Relaxed structures from a DFT study of interstitial H in amorphous In-Ga-Zn oxide (In:Ga:Zn = 1:4:1)

They can include metastable forms and reference structures, such as a clean host or a free molecule. Learned potentials proposed many of the starting structures, and made any amorphous part.

A periodic cell (Ga48HIn12O102Zn12, charge +1), relaxed in r2SCAN:
175
Lattice="12.8 0 0 0 12.8 0 0 0 12.8" pbc="T T T"
O 5.586 0.211 0.134
O 7.441 4.613 0.161
Zn 11.942 5.727 0.242
O 0.031 3.978 0.253
O 4.803 4.166 0.333
O 8.53 9.885 0.333
O 11.143 10.764 0.334
O 2.659 6.024 0.359
O 11.749 1.288 0.627
O 9.556 2.989 0.592
Ga 1.667 10.715 0.601
Ga 5.219 2.369 0.682
In 7.038 11.323 0.651
Zn 1.664 7.664 0.866
Ga 2.57 0.821 1.114
O 10.282 5.603 1.143
Zn 8.715 1.387 1.338
Zn 1.417 4.672 1.344
O 10.802 8.357 1.303
Ga 4.318 8.892 1.32
O 7.86 6.835 1.505
Ga 9.869 9.986 1.636
O 2.955 11.886 1.552
O 6.758 2.314 1.73
O 2.549 9.242 1.65
In 4.177 5.517 1.814
O 0.349 6.488 1.771
O 5.727 10.035 1.773
O 4.051 1.675 1.947
Ga 10.117 4.012 2.023
Ga 7.139 4.23 1.985
O 1.422 1.863 2.104
Ga 9.593 7.138 2.064
O 4.975 7.365 2.062
Ga 12.385 1.795 2.282
O 0.598 11.143 2.34
Zn 6.79 8.037 2.525
O 7.181 12.113 2.607
O 11.64 3.39 2.87
O 2.611 4.448 2.878
O 8.793 8.871 2.922
O 10.143 11.299 2.932
O 5.682 4.665 3.041
O 9.403 1.23 3.128
O 8.609 4.168 3.087
In 5.722 0.963 3.206
Ga 2.223 11.5 3.209
Ga 12.383 6.995 3.356
Ga 11.912 11.463 3.377
O 12.088 0.575 3.636
Ga 6.117 10.694 3.605
O 10.55 6.648 3.667
In 2.656 2.425 3.868
O 0.108 8.66 3.908
Ga 8.593 12.526 3.93
O 4.923 12.017 4.09
O 6.178 8.896 4.17
Zn 8.515 2.665 4.333
O 2.227 0.167 4.448
O 3.077 7.334 4.37
O 2.835 10.259 4.396
Zn 12.331 4.126 4.496
Zn 2.276 5.557 4.535
Ga 1.889 8.705 4.535
O 7.278 1.129 4.641
O 4.668 2.364 4.563
O 0.338 5.905 4.699
Ga 8.784 9.416 4.679
Ga 5.248 4.262 4.831
O 7.716 10.971 4.843
Ga 11.059 1.142 5.056
O 1.04 3.016 5.072
O 12.615 11.147 5.072
O 10.446 9.815 5.324
O 10.24 2.733 5.431
Ga 9.917 6.722 5.414
In 4.919 7.791 5.358
O 5.922 5.972 5.564
O 9.736 12.759 5.599
O 6.794 3.563 5.741
O 3.548 4.562 5.679
O 8.448 7.807 5.651
Ga 12.164 9.257 5.679
Ga 0.864 12.545 5.669
In 3.75 11.621 5.827
O 9.148 5.179 6.079
In 6.056 1.63 6.296
O 11.378 7.424 6.313
O 1.108 8.756 6.258
O 12.519 1.02 6.354
O 5.311 10.307 6.394
Ga 7.319 5.191 6.476
O 11.975 4.415 6.572
Ga 0.326 2.812 6.825
Ga 12.683 6.169 6.788
Ga 6.998 11.061 6.837
O 4.383 0.482 6.929
Zn 10.28 11.031 6.885
Ga 10.082 3.769 6.985
O 1.87 11.663 6.954
O 3.806 8.276 7.098
O 7.294 0.042 7.194
O 1.71 6.208 7.193
Ga 9.018 0.661 7.262
O 8.531 10.054 7.253
Ga 2.958 4.792 7.42
Ga 8.037 8.305 7.443
Ga 2.095 7.995 7.641
O 11.926 10.012 7.66
O 8.782 2.429 7.803
O 6.321 7.837 7.796
O 1.763 3.368 7.891
Ga 5.114 9.269 8.067
Ga 0.838 10.73 8.185
O 10.253 12.513 8.209
O 11.824 2.507 8.336
O 7.325 5.303 8.322
O 5.824 2.253 8.392
O 10.163 4.755 8.608
O 12.478 6.994 8.631
O 9.207 7.478 8.583
O 6.34 10.604 8.625
Ga 4.455 0.978 8.667
O 3.971 5.277 8.817
In 11.033 8.44 8.766
Zn 5.642 6.192 8.859
O 1.708 9.293 8.934
In 11.819 0.601 9.233
Ga 7.473 2.328 9.23
Ga 8.805 5.797 9.327
O 0.537 12.029 9.447
Ga 11.44 3.88 9.534
O 2.95 1.575 9.557
Ga 1.505 3.098 9.739
O 4.527 8.834 9.767
O 0.28 4.58 9.938
Ga 6.744 11.784 9.915
O 7.795 0.643 9.97
O 5.039 12.676 10.033
Ga 0.451 6.403 10.195
O 2.16 7.018 10.385
O 8.429 11.079 10.5
O 7.737 3.514 10.601
O 0.398 1.855 10.702
O 10.446 9.059 10.697
In 2.664 9.051 10.836
O 5.606 5.793 10.912
Zn 1.629 12.725 10.899
O 10.88 0.166 11.096
Ga 3.708 2.282 11.095
O 10.715 3.285 11.097
O 2.672 3.766 11.05
O 9.061 5.777 11.142
Ga 9.077 12.708 11.119
In 3.524 5.682 11.177
O 7.36 8.235 11.219
Ga 5.675 8.969 11.198
Ga 8.754 9.485 11.32
O 5.469 2.414 11.536
Ga 6.198 4.192 11.611
O 12.232 6.923 11.608
O 5.942 10.816 11.584
O 2.905 11.041 11.583
Ga 4.415 12.06 11.687
Ga 9.089 4.009 11.892
O 3.085 0.876 12.134
Ga 12.132 2.589 12.112
H 6.27 0.572 12.337
O 4.282 8.482 12.301
In 11.771 8.868 12.306
Zn 7.761 6.65 12.384
O 1.037 9.193 12.365
O 0.793 12.217 12.602
Ga 11.779 12.374 12.646
O 8.373 0.077 12.796

A periodic cell (Ga48HIn12O102Zn12, charge +1), relaxed in HSE06:
175
Lattice="12.8 0 0 0 12.8 0 0 0 12.8" pbc="T T T"
O 5.571 0.203 0.116
O 7.437 4.608 0.168
O 0.034 3.981 0.255
Zn 11.942 5.731 0.251
O 2.684 6.015 0.347
O 8.532 9.926 0.339
O 11.159 10.766 0.347
O 4.819 4.139 0.365
O 11.771 1.29 0.615
O 9.55 2.989 0.58
Ga 5.207 2.337 0.684
Ga 1.579 10.681 0.705
In 7.022 11.334 0.659
Zn 1.677 7.647 0.846
Ga 2.565 0.795 1.105
O 10.285 5.606 1.155
Zn 8.691 1.394 1.327
Zn 1.432 4.688 1.326
O 10.791 8.364 1.292
Ga 4.308 8.902 1.325
O 7.873 6.863 1.493
Ga 9.867 9.988 1.639
O 2.921 11.858 1.553
O 6.738 2.297 1.738
O 2.536 9.217 1.676
In 4.192 5.511 1.803
O 0.355 6.494 1.772
O 5.719 10.039 1.777
O 4.047 1.634 1.944
Ga 10.112 4.009 2.009
Ga 7.122 4.201 1.983
O 4.97 7.362 2.03
O 1.425 1.834 2.11
Ga 9.595 7.144 2.064
Ga 12.386 1.791 2.277
O 0.595 11.127 2.39
Zn 6.78 8.039 2.521
O 7.157 12.115 2.612
O 11.63 3.379 2.863
O 2.624 4.449 2.867
O 8.797 8.872 2.927
O 10.144 11.284 2.944
O 5.686 4.676 3.047
O 9.379 1.208 3.112
O 8.601 4.145 3.066
In 5.705 0.96 3.223
Ga 2.235 11.521 3.236
Ga 12.391 6.99 3.36
Ga 11.898 11.467 3.409
O 12.065 0.576 3.629
Ga 6.107 10.692 3.609
O 10.555 6.658 3.664
In 2.649 2.429 3.855
O 0.113 8.651 3.921
Ga 8.576 12.524 3.931
O 4.912 12.013 4.096
O 6.145 8.896 4.167
Zn 8.536 2.643 4.313
O 3.075 7.347 4.379
O 2.829 10.276 4.417
O 2.221 0.174 4.461
Zn 12.345 4.118 4.484
Zn 2.282 5.562 4.519
Ga 1.892 8.719 4.532
O 7.263 1.136 4.639
O 4.649 2.376 4.55
O 0.342 5.893 4.688
Ga 8.802 9.427 4.675
Ga 5.241 4.266 4.832
O 7.715 10.965 4.834
Ga 11.069 1.136 5.071
O 1.053 3.018 5.071
O 12.605 11.157 5.097
O 10.458 9.812 5.33
O 10.246 2.727 5.431
Ga 9.921 6.725 5.407
In 4.914 7.776 5.35
O 5.928 5.979 5.561
O 8.465 7.82 5.65
O 9.731 12.77 5.595
O 3.553 4.59 5.686
Ga 12.166 9.239 5.686
Ga 0.872 12.54 5.685
O 6.767 3.568 5.754
In 3.759 11.628 5.844
O 9.145 5.185 6.075
O 12.535 1.033 6.34
In 6.064 1.636 6.297
O 11.393 7.411 6.293
O 1.117 8.776 6.257
O 5.312 10.329 6.415
Ga 7.316 5.189 6.473
O 11.979 4.41 6.575
Ga 0.334 2.818 6.823
Ga 12.675 6.162 6.804
Ga 7.002 11.066 6.841
O 4.397 0.495 6.923
Zn 10.292 11.029 6.89
Ga 10.079 3.773 6.972
O 1.877 11.661 6.965
O 3.829 8.275 7.09
O 7.304 0.045 7.182
O 1.697 6.227 7.207
O 8.533 10.059 7.239
Ga 9.026 0.661 7.264
Ga 2.947 4.809 7.419
Ga 8.051 8.311 7.438
Ga 2.116 8.011 7.619
O 11.925 9.989 7.678
O 8.792 2.427 7.799
O 6.343 7.84 7.807
O 1.76 3.385 7.892
Ga 5.136 9.264 8.069
Ga 0.837 10.72 8.185
O 10.281 12.529 8.192
O 11.847 2.497 8.344
O 7.336 5.315 8.316
O 5.845 2.257 8.381
O 10.165 4.739 8.602
O 12.443 6.982 8.645
O 9.225 7.487 8.576
O 6.361 10.598 8.63
Ga 4.47 0.997 8.659
O 3.956 5.308 8.81
In 11.037 8.447 8.803
Zn 5.65 6.183 8.87
O 1.711 9.283 8.927
Ga 7.485 2.324 9.226
In 11.823 0.605 9.25
Ga 8.823 5.802 9.309
O 0.519 12.022 9.436
O 2.972 1.597 9.54
Ga 11.446 3.871 9.528
Ga 1.5 3.097 9.736
O 4.536 8.829 9.764
O 7.826 0.639 9.948
O 0.277 4.585 9.938
Ga 6.766 11.789 9.903
O 5.078 12.699 10.011
Ga 0.442 6.408 10.199
O 2.142 7.034 10.422
O 8.442 11.081 10.5
O 7.719 3.488 10.617
O 0.393 1.864 10.698
O 10.441 9.057 10.72
In 2.668 9.07 10.829
O 5.578 5.762 10.92
Zn 1.641 12.627 10.905
O 2.67 3.767 11.041
O 10.877 0.159 11.101
Ga 3.689 2.275 11.099
O 10.72 3.291 11.095
In 3.506 5.677 11.143
O 9.043 5.758 11.125
Ga 9.075 12.707 11.127
O 7.353 8.252 11.245
Ga 5.672 8.991 11.197
Ga 8.747 9.497 11.337
O 2.922 11.076 11.444
O 5.444 2.411 11.548
Ga 6.185 4.177 11.634
O 12.236 6.935 11.618
O 5.956 10.831 11.573
Ga 4.428 12.063 11.639
Ga 9.078 3.995 11.877
O 3.073 0.872 12.133
Ga 12.14 2.6 12.107
H 6.259 0.563 12.332
O 4.268 8.55 12.3
In 11.771 8.871 12.315
Zn 7.769 6.643 12.382
O 1.035 9.208 12.382
O 0.793 12.181 12.624
Ga 11.784 12.375 12.642
O 8.344 0.084 12.785

A periodic cell (Ga48HIn12O102Zn12, charge +1), relaxed in r2SCAN:
175
Lattice="12.8 0 0 0 12.8 0 0 0 12.8" pbc="T T T"
O 8.57 12.698 0.006
H 9.036 11.019 0.076
O 5.41 0.14 0.242
O 7.446 4.604 0.197
O 0.011 3.898 0.349
Zn 11.955 5.674 0.271
O 8.65 10.123 0.278
O 11.137 10.744 0.325
O 4.896 3.943 0.386
O 2.7 5.964 0.372
Ga 5.329 2.031 0.549
O 11.754 1.26 0.605
O 9.529 2.949 0.612
Ga 1.669 10.703 0.648
In 6.854 11.476 0.652
Zn 1.693 7.622 0.877
Ga 2.656 0.821 1.161
O 10.291 5.547 1.183
Zn 8.727 1.319 1.282
Zn 1.448 4.641 1.349
O 10.825 8.326 1.304
Ga 4.326 8.827 1.344
O 7.906 6.974 1.427
O 2.927 11.873 1.61
O 6.82 2.163 1.693
O 2.562 9.199 1.676
In 4.227 5.381 1.78
O 0.366 6.458 1.782
Ga 9.984 9.943 1.764
O 5.756 9.978 1.773
O 4.085 1.698 1.999
Ga 7.08 4.048 1.956
O 4.985 7.267 2.029
O 1.47 1.859 2.121
Ga 10.079 3.957 2.054
Ga 9.614 7.101 2.061
Ga 12.457 1.788 2.227
O 0.592 11.129 2.395
Zn 6.768 7.986 2.534
O 7.157 12.107 2.627
O 2.623 4.421 2.906
O 8.844 8.893 2.94
O 11.547 3.259 2.962
O 10.209 11.322 2.957
O 9.361 1.188 3.123
O 8.548 4.13 3.078
O 5.7 4.582 3.073
In 5.666 0.947 3.233
Ga 2.196 11.519 3.274
Ga 12.401 6.987 3.366
Ga 11.951 11.51 3.469
Ga 6.101 10.643 3.61
O 12.128 0.63 3.667
O 10.561 6.633 3.679
In 2.653 2.401 3.914
O 0.116 8.657 3.919
Ga 8.461 12.52 3.994
O 4.938 11.982 4.128
O 6.166 8.846 4.163
O 3.104 7.336 4.392
O 2.856 10.244 4.4
O 2.225 0.163 4.524
Ga 10.639 1.296 4.487
Zn 8.302 2.878 4.534
Zn 12.363 4.109 4.498
Zn 2.307 5.57 4.523
Ga 1.904 8.698 4.536
O 7.245 1.165 4.639
O 4.659 2.353 4.635
O 0.363 5.89 4.694
Ga 8.818 9.418 4.707
O 7.694 10.936 4.845
Ga 5.233 4.253 4.866
O 0.999 2.933 5.088
O 12.659 11.185 5.151
O 10.483 9.838 5.326
Ga 9.929 6.685 5.431
In 4.93 7.778 5.405
O 9.722 -0.001 5.519
O 10.114 2.735 5.458
O 5.928 5.951 5.592
O 3.543 4.567 5.71
O 8.471 7.798 5.653
Ga 12.197 9.278 5.7
O 6.797 3.558 5.785
Ga 0.911 12.565 5.825
In 3.77 11.567 5.864
O 9.152 5.156 6.118
In 6.023 1.595 6.332
O 11.377 7.416 6.337
O 1.116 8.721 6.258
O 5.354 10.277 6.414
O 11.982 4.413 6.534
Ga 7.331 5.199 6.524
Ga 12.692 6.157 6.795
O 0.059 0.946 6.896
Ga 0.345 2.788 6.86
Ga 7.021 11.063 6.877
Zn 10.32 11.075 6.859
O 4.373 0.443 6.966
O 1.948 11.529 6.995
Ga 10.145 3.722 7.069
O 3.813 8.286 7.126
O 7.33 0.048 7.166
Ga 9.056 0.718 7.184
O 1.716 6.22 7.206
O 8.56 10.049 7.22
Ga 8.04 8.311 7.435
Ga 2.959 4.82 7.452
Ga 2.101 7.999 7.655
O 11.948 10.01 7.666
O 8.746 2.445 7.823
O 6.327 7.83 7.794
O 1.742 3.44 7.925
Ga 5.132 9.271 8.091
Ga 0.862 10.708 8.238
O 10.248 12.539 8.158
O 11.625 2.618 8.301
O 5.809 2.242 8.396
O 7.317 5.31 8.364
O 10.175 4.839 8.628
O 12.482 6.974 8.646
O 9.173 7.527 8.639
Ga 4.424 0.981 8.697
In 11.044 8.421 8.716
O 6.38 10.588 8.654
O 3.975 5.316 8.85
Zn 5.655 6.205 8.904
In 11.919 0.626 9.035
O 1.692 9.248 8.978
Ga 7.45 2.322 9.254
Ga 8.8 5.819 9.354
O 0.537 11.985 9.501
O 2.935 1.619 9.571
Ga 11.412 3.933 9.586
Ga 1.509 3.129 9.758
O 4.539 8.818 9.784
Ga 6.72 11.798 9.949
O 7.77 0.639 9.997
O 0.266 4.589 9.993
O 4.987 12.625 10.012
Ga 0.445 6.412 10.223
O 2.146 7.033 10.439
O 8.455 11.075 10.459
O 0.363 1.882 10.636
O 7.742 3.497 10.634
O 10.478 9.035 10.676
In 2.668 9.068 10.866
Zn 1.619 12.703 10.932
O 10.929 0.182 11.008
O 5.63 5.769 10.981
Ga 9.131 12.724 11.027
Ga 3.681 2.32 11.123
O 2.655 3.808 11.078
O 10.713 3.343 11.157
In 3.537 5.707 11.157
O 9.039 5.784 11.167
Ga 5.668 8.995 11.221
Ga 8.765 9.447 11.174
O 7.361 8.267 11.271
O 5.471 2.36 11.403
O 5.964 10.824 11.574
O 2.923 11.043 11.623
Ga 6.179 4.124 11.658
O 12.222 6.893 11.651
Ga 4.411 12.107 11.719
Ga 9.075 4.013 11.925
Ga 12.132 2.564 12.091
O 3.009 0.931 12.151
O 4.29 8.469 12.314
In 11.79 8.855 12.303
Zn 7.696 6.61 12.364
O 1.051 9.17 12.403
O 0.771 12.158 12.607
Ga 11.769 12.352 12.581

A periodic cell (Ga48HIn12O102Zn12, charge +1), relaxed in HSE06:
175
Lattice="12.8 0 0 0 12.8 0 0 0 12.8" pbc="T T T"
O 8.552 12.693 0.005
H 8.989 11.084 0.112
O 5.382 0.127 0.22
O 7.46 4.601 0.189
O 0.016 3.896 0.337
Zn 11.948 5.67 0.278
O 8.647 10.165 0.3
O 11.158 10.738 0.331
O 2.724 5.948 0.361
O 4.954 3.943 0.451
O 11.791 1.254 0.582
Ga 5.311 2.015 0.556
O 9.531 2.938 0.59
In 6.818 11.485 0.664
Ga 1.54 10.645 0.806
Zn 1.703 7.593 0.856
Ga 2.646 0.778 1.141
O 10.291 5.548 1.196
Zn 8.694 1.329 1.275
Zn 1.457 4.647 1.329
O 10.809 8.33 1.292
O 7.912 6.977 1.442
Ga 4.304 8.847 1.362
O 2.888 11.831 1.614
O 6.797 2.15 1.698
O 2.534 9.156 1.732
In 4.231 5.389 1.784
O 0.365 6.455 1.78
Ga 9.984 9.947 1.76
O 5.737 9.991 1.787
Ga 7.04 4.039 1.936
O 4.072 1.652 1.991
Ga 10.061 3.948 2.035
O 4.976 7.276 2
O 1.472 1.816 2.125
Ga 9.616 7.105 2.07
Ga 12.457 1.783 2.216
Zn 6.754 7.985 2.535
O 0.589 11.109 2.473
O 7.125 12.116 2.632
O 11.533 3.247 2.942
O 2.63 4.416 2.893
O 8.85 8.894 2.942
O 8.525 4.104 3.043
O 10.216 11.305 2.964
O 9.334 1.172 3.112
O 5.698 4.607 3.085
In 5.643 0.946 3.246
Ga 2.218 11.546 3.314
Ga 12.408 6.977 3.369
Ga 11.931 11.513 3.524
Ga 6.088 10.644 3.622
O 12.101 0.631 3.654
O 10.566 6.641 3.678
In 2.643 2.401 3.897
O 0.121 8.642 3.93
Ga 8.428 12.532 4.001
O 4.923 11.982 4.139
O 6.132 8.847 4.164
O 3.102 7.341 4.403
O 2.856 10.259 4.426
O 2.219 0.176 4.545
Ga 10.611 1.305 4.458
Zn 8.291 2.893 4.529
Zn 12.358 4.095 4.488
Zn 2.305 5.569 4.509
Ga 1.91 8.71 4.521
O 7.224 1.176 4.635
O 4.641 2.366 4.621
O 0.363 5.87 4.677
Ga 8.84 9.433 4.699
O 7.691 10.932 4.832
Ga 5.226 4.259 4.867
O 1.003 2.929 5.078
O 12.651 11.202 5.194
O 10.503 9.841 5.323
O 10.115 2.747 5.436
Ga 9.934 6.688 5.426
In 4.926 7.76 5.402
O 9.706 0.016 5.504
O 5.931 5.953 5.601
O 8.494 7.816 5.648
O 3.544 4.589 5.714
Ga 12.2 9.251 5.71
O 6.787 3.563 5.782
In 3.783 11.568 5.892
Ga 0.927 12.563 5.858
O 9.151 5.164 6.115
In 6.031 1.602 6.328
O 11.396 7.406 6.313
O 1.133 8.744 6.25
O 5.359 10.298 6.442
O 11.989 4.412 6.532
Ga 7.332 5.197 6.525
Ga 12.684 6.151 6.811
O 0.106 0.958 6.927
Ga 0.357 2.794 6.852
Ga 7.028 11.066 6.886
Zn 10.343 11.071 6.862
O 4.388 0.46 6.957
O 1.965 11.523 7.015
Ga 10.152 3.717 7.06
O 3.841 8.282 7.124
O 7.34 0.05 7.155
Ga 9.065 0.714 7.18
O 1.702 6.239 7.215
O 8.568 10.058 7.204
Ga 2.947 4.838 7.446
Ga 8.059 8.32 7.425
Ga 2.122 8.015 7.628
O 11.948 9.98 7.682
O 8.756 2.44 7.807
O 6.356 7.832 7.795
O 1.736 3.462 7.921
Ga 5.161 9.258 8.101
O 10.282 12.554 8.132
Ga 0.865 10.69 8.239
O 11.617 2.619 8.283
O 5.837 2.254 8.377
O 7.325 5.32 8.36
O 10.176 4.826 8.62
O 9.195 7.532 8.623
Ga 4.447 1.008 8.684
O 12.451 6.969 8.659
O 6.408 10.576 8.664
O 3.955 5.346 8.841
In 11.046 8.432 8.764
Zn 5.658 6.199 8.914
In 11.934 0.639 9.034
O 1.7 9.231 8.97
Ga 7.47 2.318 9.241
Ga 8.816 5.827 9.334
O 2.962 1.651 9.54
O 0.507 11.966 9.489
Ga 11.418 3.925 9.574
Ga 1.507 3.133 9.748
O 4.566 8.782 9.788
Ga 6.759 11.805 9.934
O 7.814 0.639 9.977
O 0.264 4.6 9.981
O 5.058 12.671 9.985
Ga 0.438 6.419 10.226
O 2.13 7.047 10.488
O 8.481 11.079 10.461
O 0.34 1.905 10.601
O 7.721 3.471 10.643
O 10.468 9.027 10.708
In 2.681 9.082 10.86
Zn 1.641 12.553 10.936
O 10.938 0.172 11.01
O 5.592 5.741 10.983
Ga 9.143 12.724 11.039
Ga 3.651 2.3 11.122
O 10.716 3.35 11.146
O 2.647 3.801 11.077
In 3.515 5.692 11.123
O 9.029 5.768 11.146
Ga 5.673 9.013 11.231
Ga 8.764 9.47 11.219
O 7.365 8.287 11.318
O 5.429 2.375 11.434
O 2.968 11.086 11.398
O 5.991 10.839 11.56
Ga 6.172 4.12 11.676
O 12.23 6.901 11.66
Ga 4.441 12.111 11.652
Ga 9.066 3.996 11.902
O 2.981 0.917 12.14
Ga 12.136 2.57 12.075
O 4.271 8.564 12.327
In 11.793 8.849 12.314
Zn 7.734 6.608 12.379
O 1.054 9.181 12.433
O 0.781 12.095 12.637
Ga 11.785 12.345 12.57

A periodic cell (Ga48HIn12O102Zn12, charge +1), relaxed in r2SCAN:
175
Lattice="12.8 0 0 0 12.8 0 0 0 12.8" pbc="T T T"
O 8.477 0.05 0.017
O 7.451 4.601 0.202
O 5.483 0.105 0.26
O 0.016 3.921 0.328
Zn 11.957 5.698 0.256
O 8.488 9.95 0.326
O 11.105 10.779 0.278
O 4.874 3.91 0.377
O 2.698 5.956 0.357
O 11.765 1.271 0.597
Ga 5.348 2.002 0.585
O 9.567 2.994 0.626
In 6.981 11.414 0.643
Ga 1.624 10.687 0.677
Zn 1.691 7.616 0.858
Ga 2.65 0.804 1.165
O 10.304 5.593 1.184
Zn 8.726 1.394 1.321
Zn 1.449 4.641 1.344
O 10.799 8.39 1.296
Ga 4.312 8.832 1.349
O 7.895 6.906 1.456
Ga 9.851 10.024 1.615
O 2.904 11.853 1.613
O 6.822 2.195 1.738
O 2.542 9.187 1.677
In 4.231 5.383 1.764
O 0.365 6.462 1.772
O 5.729 9.985 1.78
O 4.092 1.657 2.015
Ga 7.101 4.092 1.977
O 4.984 7.27 2.024
O 1.471 1.855 2.115
Ga 10.105 4.012 2.068
Ga 9.608 7.165 2.06
Ga 12.456 1.785 2.226
O 0.559 11.117 2.388
Zn 6.781 8.036 2.485
O 7.167 12.08 2.641
O 2.63 4.409 2.893
O 8.809 8.891 2.921
O 10.141 11.323 2.935
O 11.567 3.27 2.959
O 9.361 1.211 3.149
O 8.569 4.138 3.095
O 5.694 4.591 3.073
In 5.692 0.917 3.238
Ga 2.165 11.51 3.278
Ga 12.395 6.989 3.355
Ga 11.896 11.469 3.455
O 12.117 0.603 3.644
Ga 6.094 10.638 3.607
O 10.557 6.648 3.669
In 2.665 2.388 3.904
O 0.111 8.655 3.916
Ga 8.508 12.469 3.963
O 6.168 8.842 4.155
O 4.946 11.977 4.158
O 3.093 7.327 4.371
O 2.845 10.238 4.395
O 2.218 0.157 4.516
Ga 10.66 1.291 4.496
Zn 8.315 2.833 4.508
Zn 12.39 4.11 4.493
Zn 2.308 5.557 4.505
Ga 1.895 8.69 4.528
O 4.67 2.337 4.639
O 7.265 1.122 4.66
O 0.369 5.893 4.68
Ga 8.821 9.409 4.677
Ga 5.24 4.238 4.865
O 7.7 10.925 4.875
O 1.013 2.921 5.088
O 12.652 11.169 5.126
O 10.476 9.846 5.317
Ga 9.928 6.7 5.42
In 4.927 7.753 5.357
O 10.13 2.726 5.462
O 9.744 12.781 5.514
O 5.933 5.933 5.604
O 3.543 4.561 5.698
O 8.47 7.808 5.652
Ga 12.185 9.261 5.698
O 6.813 3.537 5.773
Ga 0.896 12.552 5.804
In 3.769 11.539 5.873
O 9.167 5.168 6.119
In 6.022 1.564 6.313
O 11.386 7.422 6.308
O 1.116 8.714 6.255
O 5.356 10.244 6.415
O 12.002 4.418 6.531
Ga 7.345 5.179 6.511
Ga 12.691 6.172 6.792
O 0.037 0.933 6.87
Ga 0.359 2.772 6.859
Ga 7.028 11.047 6.868
Zn 10.311 11.061 6.879
O 4.403 0.402 6.994
Ga 10.186 3.748 7.043
O 1.937 11.526 6.981
Ga 9.062 0.71 7.149
O 3.828 8.23 7.105
O 7.339 0.035 7.235
O 1.709 6.208 7.221
O 8.571 10.047 7.275
Ga 2.959 4.809 7.441
Ga 8.052 8.307 7.44
Ga 2.11 7.991 7.647
O 11.938 10.006 7.671
O 8.779 2.452 7.786
O 6.359 7.768 7.825
O 1.764 3.408 7.925
Ga 5.137 9.2 8.079
Ga 0.858 10.703 8.229
O 10.226 12.553 8.175
O 11.653 2.615 8.293
O 5.817 2.27 8.369
O 7.334 5.175 8.376
O 10.179 4.81 8.634
O 12.457 6.991 8.64
O 9.198 7.472 8.591
O 6.366 10.53 8.637
Ga 4.469 0.964 8.714
O 3.979 5.296 8.84
In 11.021 8.447 8.772
Zn 5.676 6.156 8.904
In 11.919 0.623 9.032
O 1.71 9.252 8.96
Ga 7.47 2.582 9.107
Ga 8.812 5.809 9.354
O 0.537 11.983 9.494
O 2.982 1.593 9.589
Ga 11.437 3.924 9.582
Ga 1.534 3.115 9.761
O 4.533 8.77 9.777
O 0.291 4.592 9.981
Ga 6.663 11.654 9.986
O 5.059 12.642 10.058
O 7.677 0.82 10.185
Ga 0.435 6.421 10.206
O 2.136 7.037 10.428
O 8.422 11.148 10.458
O 0.376 1.883 10.634
O 7.747 3.527 10.641
O 10.422 9.087 10.694
H 7.096 1.173 10.896
In 2.669 9.072 10.86
Zn 1.659 12.664 10.922
O 10.928 0.201 11.004
O 5.614 5.75 10.971
Ga 3.725 2.304 11.141
O 10.72 3.344 11.148
O 2.689 3.783 11.074
In 3.523 5.705 11.135
Ga 9.151 12.7 11.142
O 9.061 5.796 11.168
O 7.373 8.248 11.193
Ga 5.664 8.916 11.222
Ga 8.738 9.533 11.329
O 5.533 2.327 11.426
O 12.204 6.914 11.624
O 5.942 10.758 11.584
O 2.935 11.06 11.57
Ga 6.175 4.134 11.695
Ga 4.438 12.082 11.774
Ga 9.098 4.041 11.94
Ga 12.143 2.576 12.086
O 3.059 0.916 12.17
O 4.264 8.454 12.317
In 11.766 8.874 12.299
Zn 7.756 6.665 12.373
O 1.037 9.18 12.391
O 0.787 12.165 12.607
Ga 11.787 12.368 12.572
